Relaxed structures from a DFT study of an O vacancy holding one H in amorphous In-Ga-Zn oxide (In:Ga:Zn = 10:1:1)

They can include metastable forms and reference structures, such as a clean host or a free molecule. Learned potentials proposed many of the starting structures, and made any amorphous part.

A periodic cell (Ga6HIn60O104Zn6, charge +1), relaxed in r2SCAN:
177
Lattice="13.3438 0 0 0 13.3438 0 0 0 13.3438" pbc="T T T"
O 6.022 0.93 0.25
O 3.306 1.622 0.205
In 8.334 6.957 0.183
In 11.906 1.466 0.313
O 4.201 5.931 0.28
O 0.381 2.561 0.353
O 9.28 8.971 0.447
Ga 11.14 9.29 0.435
O 6.498 9.184 0.479
In 3.394 3.837 0.603
O 6.943 5.412 0.567
O 8.094 12.071 0.66
O 1.239 10.691 0.768
O 11.476 11.102 0.848
O 4.147 11.838 0.761
O 12.871 5.113 1.092
In 6.675 2.97 1.171
Ga 1.802 8.956 1.238
O 10.711 2.888 1.281
O 3.587 8.946 1.634
In 11.155 6.046 1.711
O 11.713 8.112 1.697
In 5.198 10.295 1.694
In 9.947 12.449 1.691
In 4.77 0.216 1.847
Zn 0.299 3.567 1.958
In 5.349 5.83 2.025
O 12.001 0.15 2.135
In 13.258 11.734 2.054
O 5.023 3.758 2.15
O 9.079 6.849 2.234
O 2.173 4.193 2.33
In 9.258 8.846 2.777
O 6.31 1.337 2.911
O 1.351 8.158 2.877
O 5.909 11.934 2.941
O 9.178 0.504 3.038
In 9.752 2.524 3.049
O 7.916 3.565 3.036
O 9.407 10.88 2.995
O 3.25 0.961 3.064
O 10.527 4.76 3.348
O 3.828 6.451 3.349
In 1.712 6.018 3.413
O 12.596 10.402 3.524
O 6.65 6.219 3.589
O 5.481 9.095 3.621
O 0.248 2.722 3.695
In 12.733 8.299 3.717
In 8.584 5.45 3.848
O 13.009 6.138 3.825
In 3.324 8.731 3.771
O 0.758 12.7 3.827
In 2.544 2.805 3.949
O 3.292 10.85 3.941
In 7.46 13.108 3.906
In 12.503 0.816 4.176
O 10.724 8.405 4.31
In 6.315 2.837 4.379
Zn 10.681 10.787 4.408
In 12.237 4.235 4.47
Ga 6.495 7.82 4.463
In 2.796 12.882 4.502
O 8.082 8.686 4.636
O 11.038 2.358 4.718
In 5.329 10.94 4.765
O 4.417 3.53 4.888
O 2.007 4.754 5.22
O 11.575 12.364 5.158
O 2.697 7.449 5.322
In 4.025 5.713 5.37
In 0.114 11.25 5.374
O 7.204 1.164 5.594
O 7.148 11.719 5.582
O 2.566 1.569 5.689
Ga 9.542 8.188 5.742
O 0.23 9.113 5.71
O 8.941 6.281 5.765
O 4.499 12.611 5.808
O 7.441 3.921 5.894
O 5.714 7.106 5.978
O 9.902 10.234 6.178
O 12.979 1.049 6.266
O 4.453 9.763 6.317
O 1.824 12.115 6.37
O 12.338 4.449 6.524
Zn 0.849 5.168 6.771
In 3.836 2.862 6.881
In 1.872 8.289 6.942
In 11.468 2.208 6.986
In 8.355 2.262 7.025
In 6.905 5.623 6.991
In 6 0.013 7.062
In 10.792 12.188 7.137
In 1.369 0.725 7.221
O 9.908 0.723 7.197
O 4.645 4.855 7.219
O 10.535 7.712 7.237
In 8.093 10.677 7.193
In 10.432 5.58 7.332
In 12.233 8.801 7.358
O 12.558 11.023 7.421
In 3.521 11.294 7.386
O 0.264 7.094 7.577
O 5.526 1.981 7.657
O 10.012 3.519 7.711
In 5.364 8.549 7.727
O 7.463 8.867 7.957
H 1.83 9.929 8.018
O 3.396 7.757 8.313
O 2.55 2.041 8.411
O 7.019 12.061 8.414
O 1.892 5.063 8.48
O 8.481 5.684 8.484
O 4.381 12.785 8.539
O 6.008 6.748 8.7
O 9.683 11.168 8.709
O 12.227 1.886 9.019
O 7.821 2.554 9.017
In 4.009 5.864 9.027
O 11.525 5.572 9.136
O 4.497 10.102 9.095
O 1.2 12.936 9.067
In 0.211 11.046 9.309
In 0.229 6.116 9.495
O 12.426 9.151 9.458
In 5.762 2.789 9.588
Ga 8.351 4.204 9.632
In 7.795 7.457 9.598
In 3.09 0.385 9.895
In 11.492 3.581 9.912
Zn 8.56 12.155 9.914
In 2.089 3.472 9.998
O 4.075 4.043 10.027
In 2.973 9.025 10.06
In 5.604 11.744 10.146
In 10.511 9.72 10.161
O 12.047 12.186 10.242
In 13.156 0.667 10.403
O 0.175 4.143 10.418
O 9.623 7.882 10.443
O 6.744 4.444 10.478
O 1.66 7.382 10.515
O 4.847 1.3 10.673
O 9.715 4.433 10.811
O 1.368 10.231 10.887
O 1.676 1.593 10.98
Zn 10.701 6.347 10.955
O 4.438 6.818 11.046
O 7.293 12.951 11.035
O 6.658 10.114 11.113
O 3.727 12.192 11.18
O 12.575 6.499 11.492
O 9.569 11.069 11.472
In 0.124 8.474 11.566
O 7.16 7.16 11.717
O 11.614 2.978 11.994
In 5.765 5.347 12.048
In 5.565 8.557 12.005
O 3.615 9.218 12.079
O 11.779 9.554 12.076
In 11.441 11.946 12.213
In 2.716 6.673 12.33
Ga 4.79 1.638 12.428
O 2.085 4.631 12.379
O 13.161 0.076 12.505
In 13.281 4.489 12.504
In 2.81 11.11 12.652
In 7.994 0.428 12.793
O 5.196 3.423 12.761
In 7.977 10.431 12.764
Zn 1.538 1.268 12.912
In 9.81 3.721 12.864
O 10.257 0.188 13.077
O 8.182 2.498 13.152
O 10.078 5.804 13.162
O 1.259 7.854 13.253

A periodic cell (Ga6HIn60O104Zn6, charge +1), relaxed in HSE06:
177
Lattice="13.3438 0 0 0 13.3438 0 0 0 13.3438" pbc="T T T"
O 3.28 1.676 0.192
In 8.342 6.965 0.17
O 6.003 0.955 0.27
In 11.889 1.467 0.313
O 4.207 5.949 0.299
O 0.346 2.564 0.355
O 9.277 8.969 0.427
Ga 11.136 9.3 0.422
O 6.492 9.207 0.476
In 3.405 3.862 0.613
O 6.941 5.451 0.562
O 8.098 12.079 0.649
O 1.276 10.72 0.783
O 11.486 11.11 0.824
O 4.193 11.843 0.788
O 12.856 5.115 1.087
In 6.673 2.969 1.179
Ga 1.814 8.97 1.244
O 10.673 2.859 1.272
In 11.15 6.051 1.685
O 11.69 8.118 1.695
O 3.595 8.979 1.651
In 5.224 10.297 1.721
In 9.942 12.447 1.688
In 4.806 0.208 1.881
Zn 0.325 3.58 1.951
In 5.355 5.834 2.032
O 12.008 0.142 2.137
O 5.044 3.772 2.144
In 13.257 11.733 2.059
O 9.093 6.857 2.217
O 2.193 4.189 2.349
In 9.297 8.832 2.77
O 6.322 1.344 2.943
O 1.368 8.151 2.872
O 9.167 0.483 3.048
In 9.75 2.501 3.047
O 9.464 10.851 2.961
O 5.931 11.936 2.966
O 3.276 0.945 3.074
O 7.932 3.56 3.063
O 10.544 4.77 3.319
In 1.73 6.013 3.422
O 3.837 6.449 3.365
O 12.637 10.391 3.517
O 6.675 6.232 3.566
O 5.493 9.097 3.641
O 0.254 2.735 3.693
In 12.753 8.291 3.711
In 8.604 5.459 3.814
O 13.04 6.14 3.834
In 3.338 8.736 3.771
O 0.766 12.698 3.829
In 2.555 2.795 3.948
In 7.459 13.123 3.949
O 3.315 10.845 3.972
In 12.522 0.817 4.176
O 10.753 8.431 4.311
In 6.324 2.843 4.401
Zn 10.697 10.771 4.411
In 12.23 4.234 4.45
Ga 6.509 7.813 4.465
In 2.804 12.869 4.501
O 8.111 8.653 4.618
O 11.048 2.346 4.688
In 5.343 10.943 4.783
O 4.421 3.524 4.888
O 2.023 4.776 5.224
O 11.601 12.352 5.163
O 2.737 7.486 5.339
In 4.018 5.719 5.38
In 0.12 11.238 5.373
O 7.192 1.161 5.633
O 7.158 11.713 5.589
O 2.571 1.568 5.677
O 8.979 6.247 5.732
Ga 9.562 8.153 5.718
O 0.222 9.106 5.716
O 4.501 12.607 5.825
O 7.4 3.901 5.937
O 5.735 7.087 5.976
O 9.884 10.249 6.184
O 12.996 1.092 6.257
O 4.511 9.782 6.346
O 1.829 12.106 6.362
O 12.318 4.471 6.489
Zn 0.825 5.175 6.755
In 3.836 2.857 6.867
In 1.868 8.282 6.949
In 11.457 2.186 6.985
In 8.357 2.256 7.038
In 6.882 5.601 7
In 5.979 0.012 7.088
In 10.776 12.156 7.121
In 1.375 0.705 7.198
O 9.916 0.701 7.186
O 4.618 4.853 7.219
O 10.553 7.689 7.206
In 8.081 10.67 7.207
In 10.433 5.557 7.317
In 12.233 8.793 7.359
O 12.554 11.018 7.417
In 3.523 11.278 7.385
O 0.27 7.106 7.599
O 5.48 1.959 7.69
O 10.004 3.503 7.652
In 5.355 8.537 7.744
O 7.438 8.878 7.987
H 1.857 9.926 7.964
O 3.391 7.744 8.325
O 2.54 2.019 8.379
O 6.999 12.057 8.418
O 1.86 5.054 8.467
O 8.466 5.674 8.473
O 4.361 12.756 8.558
O 6.001 6.737 8.697
O 9.668 11.163 8.713
O 12.197 1.895 9.035
O 7.79 2.571 9.007
In 4.003 5.86 9.035
O 11.533 5.538 9.118
O 4.484 10.082 9.111
O 1.186 12.93 9.052
In 0.186 11.043 9.305
O 12.392 9.161 9.441
In 0.234 6.108 9.5
In 5.734 2.791 9.597
Ga 8.323 4.208 9.639
In 7.789 7.449 9.584
In 3.081 0.371 9.897
In 2.062 3.444 9.919
In 11.502 3.583 9.94
Zn 8.544 12.155 9.919
O 4.031 4.037 10.001
In 2.966 9.014 10.07
In 10.501 9.72 10.168
In 5.587 11.727 10.151
O 12.043 12.179 10.247
In 13.145 0.654 10.377
O 0.19 4.143 10.439
O 9.618 7.881 10.403
O 6.715 4.442 10.483
O 1.667 7.364 10.527
O 4.811 1.324 10.691
O 9.702 4.418 10.798
O 1.353 10.198 10.831
O 1.66 1.589 10.939
Zn 10.702 6.349 10.908
O 7.283 12.961 11.044
O 4.439 6.815 11.069
O 6.645 10.137 11.14
O 3.718 12.196 11.196
O 12.572 6.506 11.466
O 9.569 11.063 11.476
In 0.129 8.472 11.556
O 7.161 7.182 11.708
O 11.602 3.013 12.009
In 5.569 8.569 12.012
In 5.773 5.365 12.065
O 3.63 9.241 12.073
O 11.783 9.535 12.069
In 11.424 11.967 12.208
In 2.715 6.668 12.343
Ga 4.772 1.668 12.444
O 13.118 0.11 12.47
In 13.281 4.494 12.513
O 2.065 4.664 12.459
In 2.868 11.115 12.694
In 7.972 0.432 12.797
O 5.201 3.446 12.769
In 7.976 10.438 12.77
Zn 1.521 1.327 12.875
In 9.796 3.719 12.862
O 10.243 0.188 13.087
O 8.17 2.499 13.162
O 10.059 5.789 13.163
O 1.281 7.891 13.24

A periodic cell (Ga6In60O105Zn6), relaxed in r2SCAN:
177
Lattice="13.3438 0 0 0 13.3438 0 0 0 13.3438" pbc="T T T"
O 6.01 0.924 0.229
O 3.3 1.638 0.193
In 8.327 6.973 0.174
In 11.902 1.483 0.3
O 0.384 2.577 0.344
O 4.205 5.947 0.276
O 6.469 9.19 0.433
Ga 11.134 9.298 0.441
O 9.272 8.979 0.457
In 3.386 3.869 0.583
O 6.95 5.417 0.558
O 4.101 11.825 0.723
O 8.09 12.085 0.652
O 1.214 10.684 0.798
O 11.469 11.112 0.843
O 12.857 5.122 1.096
In 6.658 2.961 1.164
Ga 1.771 8.954 1.25
O 10.699 2.895 1.278
O 3.562 8.935 1.625
In 11.146 6.06 1.716
O 11.7 8.127 1.712
In 5.167 10.287 1.657
In 9.943 12.465 1.677
In 4.738 0.207 1.813
Zn 0.293 3.577 1.953
In 5.346 5.842 2.014
O 11.978 0.164 2.125
O 5.013 3.77 2.134
In 13.238 11.734 2.063
O 9.074 6.852 2.227
O 2.167 4.205 2.323
In 9.269 8.847 2.786
O 6.282 1.342 2.886
O 1.331 8.159 2.889
O 5.875 11.932 2.909
O 9.15 0.51 3.022
O 3.23 0.964 3.04
In 9.739 2.527 3.043
O 7.904 3.571 3.026
O 9.401 10.889 2.979
O 10.515 4.765 3.347
O 3.826 6.452 3.347
In 1.707 6.026 3.423
O 12.558 10.41 3.54
O 6.65 6.235 3.571
O 5.469 9.101 3.602
O 0.239 2.732 3.687
In 12.723 8.306 3.749
In 8.576 5.458 3.847
O 13 6.137 3.828
In 3.314 8.731 3.764
O 0.733 12.71 3.803
In 2.546 2.817 3.934
O 3.264 10.845 3.928
In 7.428 13.107 3.879
In 12.493 0.827 4.17
O 10.709 8.371 4.315
In 6.308 2.838 4.365
Zn 10.663 10.83 4.402
In 12.227 4.236 4.467
Ga 6.486 7.834 4.45
In 2.773 12.887 4.48
O 8.075 8.692 4.626
O 11.022 2.363 4.71
In 5.296 10.945 4.752
O 4.417 3.541 4.873
O 2.005 4.758 5.22
O 11.561 12.397 5.159
O 2.687 7.451 5.31
In 4.024 5.725 5.376
In 0.094 11.253 5.39
O 7.187 1.164 5.57
O 7.125 11.723 5.556
O 2.567 1.596 5.672
O 0.226 9.107 5.706
O 8.921 6.289 5.77
Ga 9.528 8.204 5.753
O 4.472 12.621 5.775
O 7.438 3.923 5.877
O 5.714 7.106 5.962
O 9.877 10.248 6.151
O 12.982 1.101 6.251
O 4.467 9.775 6.322
O 1.794 12.166 6.313
O 12.328 4.458 6.52
Zn 0.843 5.174 6.772
In 3.843 2.869 6.87
In 11.451 2.21 6.989
In 8.338 2.257 7.007
In 6.934 5.638 6.974
In 1.881 8.271 6.959
In 5.967 13.337 7.039
In 10.774 12.187 7.141
In 1.37 0.743 7.2
O 9.893 0.724 7.193
O 4.66 4.848 7.209
O 10.547 7.718 7.229
In 8.074 10.684 7.174
In 10.448 5.586 7.332
In 12.253 8.804 7.372
O 12.511 11.023 7.409
In 3.446 11.256 7.392
O 5.525 1.964 7.647
O 0.26 7.077 7.573
O 9.995 3.525 7.681
In 5.379 8.542 7.727
O 7.505 8.836 7.894
O 1.885 9.994 8.218
O 3.44 7.703 8.278
O 2.564 2.038 8.397
O 7.027 12.077 8.392
O 1.891 5.053 8.476
O 8.509 5.682 8.482
O 4.365 12.739 8.513
O 6.051 6.732 8.685
O 9.668 11.157 8.704
O 12.204 1.886 9.027
O 7.824 2.551 9.003
In 4.041 5.854 9.028
O 1.196 12.965 9.044
O 11.537 5.57 9.14
O 4.649 10.018 9.158
In 0.285 11.019 9.275
In 0.248 6.128 9.502
O 12.441 9.144 9.47
In 5.769 2.775 9.578
Ga 8.358 4.2 9.62
In 7.828 7.466 9.574
In 3.093 0.364 9.877
In 11.506 3.588 9.931
Zn 8.558 12.146 9.915
In 2.093 3.465 9.978
O 4.082 4.02 10.004
In 2.917 9.108 9.958
In 5.614 11.722 10.122
In 10.537 9.741 10.159
O 12.074 12.152 10.227
In 13.161 0.645 10.379
O 0.187 4.145 10.423
O 9.647 7.897 10.43
O 6.756 4.421 10.481
O 1.666 7.42 10.499
O 4.841 1.29 10.662
O 9.715 4.435 10.807
Zn 10.713 6.359 10.949
O 1.682 1.588 10.966
O 4.481 6.773 11.032
O 1.322 10.285 11.036
O 7.292 12.972 11.013
O 6.732 10.125 11.094
O 3.726 12.151 11.143
O 12.586 6.504 11.495
O 9.583 11.085 11.473
In 0.133 8.497 11.578
O 7.179 7.169 11.695
In 5.573 8.579 11.909
O 11.613 3.008 12.009
In 5.785 5.351 12.043
O 3.602 9.168 12.024
O 11.762 9.541 12.084
In 11.461 11.949 12.202
In 2.754 6.745 12.306
Ga 4.78 1.648 12.412
O 2.094 4.682 12.373
O 13.154 0.093 12.494
In 13.297 4.527 12.505
In 2.761 11.066 12.607
In 7.993 0.433 12.774
O 5.195 3.428 12.751
In 7.988 10.434 12.77
Zn 1.533 1.28 12.897
In 9.8 3.739 12.865
O 10.258 0.197 13.059
O 8.177 2.503 13.151
O 10.076 5.822 13.157
O 1.248 7.84 13.267

A periodic cell (Ga6HIn60O104Zn6, charge -1), relaxed in r2SCAN:
177
Lattice="13.3438 0 0 0 13.3438 0 0 0 13.3438" pbc="T T T"
In 8.307 6.961 0.09
O 1.282 7.738 0.055
O 6.032 0.899 0.217
O 3.34 1.597 0.224
In 11.934 1.444 0.292
O 4.197 5.906 0.319
O 6.466 9.213 0.345
O 0.424 2.542 0.355
O 9.312 8.959 0.414
Ga 11.173 9.26 0.36
O 6.933 5.402 0.541
In 3.398 3.836 0.601
O 8.128 12.071 0.625
O 1.202 10.639 0.801
O 11.474 11.079 0.767
O 4.075 11.808 0.776
In 6.668 2.993 1.144
O 12.844 5.081 1.084
O 10.746 2.87 1.269
Ga 1.78 8.939 1.317
O 11.781 8.106 1.622
In 5.219 10.261 1.627
In 11.147 6.081 1.683
O 3.553 8.984 1.734
In 9.963 12.448 1.656
In 4.74 0.215 1.806
Zn 0.286 3.549 1.953
In 5.333 5.855 2.036
In 13.204 11.687 2.043
O 11.97 0.124 2.107
O 9.036 6.845 2.138
O 5.028 3.775 2.17
O 2.161 4.204 2.312
In 9.233 8.841 2.716
O 6.281 1.354 2.86
O 5.88 11.936 2.901
O 9.154 0.522 2.973
In 9.724 2.541 3.003
O 7.896 3.589 3.014
O 1.315 8.178 2.968
O 9.42 10.873 2.957
O 3.233 0.982 3.05
O 10.5 4.785 3.308
In 1.697 6.027 3.389
O 3.797 6.483 3.399
O 12.515 10.39 3.54
O 6.627 6.276 3.568
O 5.451 9.138 3.637
O 0.248 2.701 3.69
In 8.561 5.495 3.791
O 13.001 6.116 3.798
In 12.686 8.288 3.801
O 0.708 12.69 3.782
In 2.542 2.84 3.947
In 3.296 8.756 3.851
In 7.442 13.155 3.869
In 12.46 0.808 4.152
O 10.65 8.176 4.155
O 3.232 10.829 4.217
In 6.263 2.864 4.329
In 12.218 4.24 4.415
Zn 10.591 10.801 4.449
Ga 6.477 7.866 4.475
In 2.743 12.926 4.481
O 11.03 2.375 4.644
O 8.075 8.711 4.572
In 5.375 10.989 4.758
O 4.389 3.539 4.894
O 11.475 12.393 5.102
O 2.008 4.765 5.185
In 3.976 5.79 5.432
O 2.678 7.557 5.447
In 0.047 11.26 5.369
O 7.153 1.201 5.546
O 7.234 11.764 5.532
O 2.49 1.631 5.692
O 8.82 6.288 5.736
Ga 9.55 8.118 5.668
O 4.504 12.715 5.743
O 0.017 9.122 5.793
O 7.374 3.95 5.859
O 5.69 7.154 5.983
O 9.986 10.007 6.162
O 12.847 0.94 6.315
O 1.742 12.228 6.297
O 12.362 4.283 6.484
O 4.834 10 6.527
Zn 0.895 5.035 6.77
In 11.47 2.342 6.946
In 3.841 2.871 6.89
In 8.306 2.349 6.953
In 6.955 5.69 6.953
O 9.876 0.934 7.067
O 10.673 7.583 7.054
In 1.546 8.138 7.055
In 6.023 13.335 7.057
In 1.303 0.793 7.226
O 4.626 4.868 7.211
In 8.179 10.682 7.152
In 3.452 11.373 7.21
In 10.924 12.536 7.158
In 10.522 5.588 7.382
O 12.562 11.277 7.417
O 0.151 6.686 7.457
In 11.942 9.133 7.512
O 5.504 1.942 7.672
O 9.978 3.602 7.716
In 5.396 8.55 7.834
O 7.562 8.852 7.958
O 3.318 7.799 8.262
O 2.569 2.026 8.42
H 2.46 10.444 8.4
O 7.005 12.011 8.379
O 1.978 5.004 8.533
O 8.517 5.705 8.488
O 9.685 11.485 8.496
O 4.423 12.656 8.534
O 6.039 6.712 8.687
O 0.468 9.083 8.671
O 12.226 1.865 9
O 7.825 2.563 8.96
In 3.999 5.886 9.018
O 1.25 12.983 9.06
O 11.537 5.548 9.221
In 0.343 11.085 9.28
In 0.269 6.091 9.483
In 5.803 2.78 9.588
Ga 8.395 4.196 9.595
In 7.848 7.452 9.594
O 4.84 9.629 9.64
In 3.149 0.327 9.868
In 11.531 3.553 9.942
Zn 8.597 12.223 9.852
O 4.157 4.039 10.027
In 2.842 9.061 9.987
In 10.564 9.646 10.024
In 2.175 3.461 10.062
In 5.668 11.678 10.112
O 12.156 12.21 10.208
In 13.218 0.695 10.41
O 0.221 4.105 10.421
O 6.829 4.383 10.536
O 1.68 7.335 10.589
O 9.608 7.835 10.593
O 4.854 1.292 10.662
O 9.736 4.345 10.811
O 1.755 1.565 11.003
Zn 10.725 6.321 11.023
O 4.459 6.743 11.015
O 1.337 10.256 11.049
O 7.344 13.049 10.959
O 6.89 10.207 11.084
O 3.775 12.107 11.156
O 9.643 11.043 11.356
O 12.618 6.476 11.523
O 7.103 7.186 11.67
In 0.224 8.407 11.729
In 5.55 8.694 11.683
O 11.659 2.957 12.009
In 5.773 5.352 12.016
O 11.839 9.488 11.988
O 3.544 9.084 12.136
In 11.456 11.925 12.13
Ga 4.804 1.63 12.413
O 2.134 4.63 12.361
In 2.808 6.73 12.354
O 13.206 0.065 12.511
In 13.336 4.492 12.503
In 2.791 11.032 12.629
In 8.073 10.419 12.745
In 8.015 0.427 12.757
O 5.201 3.414 12.768
Zn 1.57 1.223 12.932
In 9.834 3.701 12.86
O 10.287 0.177 13.022
O 10.076 5.795 13.123
O 8.212 2.481 13.194

A periodic cell (Ga6HIn60O104Zn6, charge -1), relaxed in HSE06:
177
Lattice="13.3438 0 0 0 13.3438 0 0 0 13.3438" pbc="T T T"
O 1.304 7.769 0.049
In 8.316 6.966 0.069
O 6.013 0.915 0.232
O 3.322 1.643 0.216
In 11.922 1.45 0.294
O 4.205 5.926 0.335
O 6.451 9.258 0.344
Ga 11.163 9.269 0.343
O 0.396 2.544 0.365
O 9.301 8.96 0.387
O 6.935 5.44 0.529
In 3.41 3.86 0.611
O 8.144 12.081 0.608
O 11.482 11.087 0.733
O 1.218 10.656 0.82
O 4.082 11.811 0.78
O 12.827 5.08 1.091
In 6.658 2.98 1.16
O 10.704 2.843 1.265
Ga 1.783 8.951 1.333
O 11.747 8.111 1.611
In 5.212 10.27 1.642
In 11.142 6.087 1.66
In 9.962 12.45 1.653
In 4.749 0.206 1.819
O 3.551 9.004 1.76
Zn 0.316 3.561 1.953
In 5.337 5.859 2.039
O 11.97 0.111 2.108
O 9.053 6.845 2.11
In 13.194 11.676 2.054
O 5.043 3.791 2.16
O 2.183 4.203 2.335
In 9.28 8.823 2.699
O 6.278 1.364 2.883
O 9.485 10.842 2.919
O 5.878 11.944 2.914
O 9.134 0.504 2.979
In 9.718 2.519 3.006
O 7.909 3.585 3.041
O 1.323 8.168 2.974
O 3.243 0.96 3.056
O 10.514 4.803 3.293
In 1.718 6.02 3.412
O 3.805 6.483 3.422
O 6.651 6.292 3.531
O 12.543 10.375 3.548
O 0.255 2.712 3.693
O 5.453 9.143 3.652
In 8.577 5.508 3.758
O 13.036 6.111 3.826
In 12.707 8.277 3.827
O 0.703 12.685 3.788
In 2.554 2.828 3.95
In 3.302 8.758 3.864
In 7.426 13.17 3.895
O 10.676 8.165 4.146
In 12.475 0.81 4.153
O 3.253 10.827 4.224
In 6.274 2.864 4.355
In 12.215 4.242 4.401
Ga 6.494 7.864 4.459
O 8.101 8.684 4.525
Zn 10.592 10.79 4.459
In 2.746 12.906 4.476
O 11.046 2.37 4.611
In 5.384 10.986 4.771
O 4.396 3.518 4.891
O 11.483 12.388 5.102
O 2.032 4.774 5.199
In 0.039 11.254 5.378
In 3.971 5.807 5.45
O 2.688 7.585 5.47
O 7.244 11.748 5.518
O 7.145 1.196 5.578
Ga 9.566 8.1 5.645
O 2.496 1.621 5.681
O 8.806 6.284 5.708
O 0.002 9.124 5.812
O 4.506 12.7 5.756
O 7.342 3.937 5.896
O 5.711 7.142 5.966
O 9.961 9.978 6.158
O 12.857 0.964 6.316
O 1.748 12.211 6.285
O 12.365 4.284 6.462
O 4.848 9.997 6.537
Zn 0.89 5.04 6.768
In 11.486 2.361 6.949
In 3.834 2.871 6.876
In 6.981 5.703 6.936
O 9.903 0.965 7.043
In 8.323 2.357 6.953
O 10.703 7.556 7.015
In 1.533 8.141 7.069
In 10.925 12.558 7.141
In 5.998 13.342 7.076
In 1.315 0.765 7.202
O 4.583 4.865 7.207
In 8.171 10.687 7.158
In 3.456 11.358 7.205
In 10.538 5.588 7.406
O 12.551 11.293 7.414
O 0.168 6.682 7.492
In 11.911 9.147 7.536
O 5.454 1.923 7.696
O 9.975 3.616 7.659
In 5.387 8.544 7.84
O 7.542 8.871 7.984
O 3.316 7.784 8.276
O 2.55 2.009 8.389
H 2.456 10.401 8.355
O 9.653 11.551 8.437
O 6.971 12.008 8.374
O 1.964 4.996 8.541
O 8.517 5.708 8.49
O 4.399 12.637 8.542
O 6.041 6.704 8.663
O 0.465 9.1 8.658
O 7.796 2.589 8.935
O 12.208 1.872 9.024
In 3.999 5.875 9.022
O 1.253 12.97 9.046
O 11.551 5.512 9.234
In 0.341 11.078 9.274
In 0.281 6.074 9.502
In 5.782 2.783 9.587
Ga 8.37 4.203 9.599
In 7.84 7.452 9.585
O 4.836 9.614 9.647
Zn 8.594 12.223 9.847
In 3.15 0.316 9.87
In 2.159 3.429 9.999
In 11.545 3.545 9.986
O 4.126 4.023 10.005
In 2.85 9.044 9.996
In 10.584 9.598 10.051
In 5.657 11.667 10.106
O 12.174 12.193 10.218
In 13.222 0.675 10.386
O 0.24 4.095 10.451
O 6.802 4.386 10.533
O 1.683 7.334 10.6
O 9.596 7.803 10.586
O 4.834 1.31 10.675
O 9.72 4.301 10.803
O 1.75 1.554 10.971
Zn 10.73 6.306 11.027
O 4.455 6.724 11.024
O 1.356 10.245 11.038
O 7.353 13.056 10.964
O 6.867 10.233 11.102
O 3.778 12.107 11.161
O 9.651 11.024 11.342
O 12.63 6.472 11.517
O 7.096 7.213 11.662
In 0.238 8.404 11.73
In 5.553 8.708 11.697
O 11.651 2.999 12.041
In 5.781 5.365 12.028
O 11.846 9.451 11.98
O 3.559 9.086 12.138
In 11.432 11.952 12.118
Ga 4.79 1.658 12.424
O 2.119 4.665 12.434
In 2.811 6.725 12.364
O 13.169 0.105 12.477
In 13.341 4.503 12.521
In 2.812 11.021 12.63
In 8.066 10.431 12.742
In 7.996 0.434 12.758
O 5.206 3.434 12.777
Zn 1.556 1.274 12.905
In 9.815 3.693 12.863
O 10.279 0.184 13.023
O 10.062 5.78 13.109
O 8.193 2.481 13.207
